Relaxed surfaces of GdYO2 (P63/mmc)

Miller indices refer to the conventional cell with roughly a = 3.6 Å, c = 13.1 Å. A slab's termination, or an adsorbate's site, needn't be the most stable one. Unless it was free, the lattice is the bulk crystal's, which may come from another functional.

A (11-26) slab (16 Gd, 32 O and 16 Y atoms, net moment 1.9 μB), relaxed in r2SCAN:
64
Lattice="6.2346 0 0 0 16.9624 0 0 0 26.543" pbc="T T F"
Gd 1.071 11.579 7.562
Y 0.23 14.92 8.694
Y 2.971 6.306 8.818
Gd 5.012 1.778 8.907
Gd 4.155 10.203 9.011
O 0.928 6.918 9.145
O 1.067 12.859 9.179
O 2.212 15.422 9.209
O 2.154 4.426 9.366
O 6.114 0.047 9.531
O 3.23 8.372 9.818
Y 0.118 5.065 9.919
Y 3.131 13.597 9.956
Gd 1.065 8.837 10.24
Gd 2.021 0.374 10.334
O 5.208 14.321 10.379
O 4.275 5.818 10.53
O 5.22 3.041 10.563
O 4.134 11.585 10.627
Y 0.006 12.381 11.23
Y 3.128 3.967 11.273
Gd 5.201 16.203 11.727
Gd 4.161 7.677 11.826
O 2.028 2.013 11.888
O 1.019 4.716 11.936
O 1.132 10.477 11.87
O 2.052 13.205 11.861
Y 0.017 2.841 12.694
Y 3.097 11.351 12.722
O 5.207 0.864 13.231
Gd 2.035 14.961 13.226
O 4.155 3.561 13.328
Gd 1.087 6.431 13.329
O 4.093 9.364 13.297
O 5.269 12.028 13.267
Y 0.03 10.041 13.838
Y 3.107 1.584 13.853
O 2.1 16.676 14.621
O 1.097 2.418 14.662
O 1.074 8.184 14.701
O 1.995 10.913 14.69
Gd 5.202 13.718 14.734
Gd 4.158 5.186 14.829
Y 6.232 0.469 15.286
Y 3.12 9.011 15.333
O 5.228 9.807 15.935
O 4.13 1.388 15.987
O 5.089 15.578 16.037
Gd 1.093 4.055 16.217
O 4.154 7.067 16.178
Gd 2.065 12.553 16.319
Y 6.229 7.796 16.606
Y 3.009 16.329 16.628
O 6.136 13.02 16.74
O 3.236 4.371 17.015
O 0.977 0.009 17.197
O 0.914 5.967 17.342
O 2.063 8.525 17.385
O 2.204 14.475 17.411
Gd 5.21 11.188 17.551
Gd 4.326 2.641 17.654
Y 0.166 15.084 17.74
Y 2.897 6.464 17.861
Gd 2.063 9.815 18.996
